Relaxed crystal structures

ZrTe3 (P21/m), relaxed in r2SCAN+rVV10:
{"group": "P2_1/m", "cell": {"a": 5.902, "b": 3.943, "c": 10.242, "beta": 97.88}, "sites": [["Zr", "2e", 0.2104, 0.25, 0.3332], ["Te", "2e", 0.0706, 0.25, 0.83], ["Te", "2e", 0.594, 0.25, 0.8365], ["Te", "2e", 0.7364, 0.25, 0.4466]]}

Tm3N2 (P-3m1), relaxed in r2SCAN+D4:
{"group": "P-3m1", "cell": {"a": 3.398, "c": 8.448}, "sites": [["Tm", "1a", 0, 0, 0], ["Tm", "2d", "1/3", "2/3", 0.3133], ["N", "2d", "1/3", "2/3", 0.8316]]}

Tm3N2 (R-3m), relaxed in r2SCAN+D4:
{"group": "R-3m", "cell": {"a": 3.399, "c": 25.471}, "sites": [["Tm", "3a", 0, 0, 0], ["Tm", "6c", 0, 0, 0.2289], ["N", "6c", 0, 0, 0.3887]]}

ZrSe2 (P-3m1), relaxed in r2SCAN+D4:
{"group": "P-3m1", "cell": {"a": 3.796, "c": 6.264}, "sites": [["Zr", "1a", 0, 0, 0], ["Se", "2d", "1/3", "2/3", 0.2498]]}

NbTe5 (Cmcm), relaxed in r2SCAN+D4:
{"group": "Cmcm", "cell": {"a": 3.882, "b": 14.697, "c": 13.767}, "sites": [["Nb", "4c", 0, 0.1951, 0.25], ["Te", "4c", 0, 0.84, 0.25], ["Te", "8f", 0, 0.2932, 0.0681], ["Te", "8f", 0, 0.4213, 0.6522]]}

NbTe5 (P21/m), relaxed in r2SCAN+D4:
{"group": "P2_1/m", "cell": {"a": 7.681, "b": 13.87, "c": 7.593, "beta": 104.76}, "sites": [["Nb", "2e", 0.1172, 0.25, 0.3969], ["Nb", "2e", 0.5801, 0.25, 0.3955], ["Te", "2e", 0.4247, 0.25, 0.6947], ["Te", "2e", 0.9184, 0.25, 0.6747], ["Te", "4f", 0.1498, 0.0672, 0.5885], ["Te", "4f", 0.6447, 0.0682, 0.5892], ["Te", "4f", 0.207, 0.6534, 0.8257], ["Te", "4f", 0.7139, 0.6525, 0.8502]]}
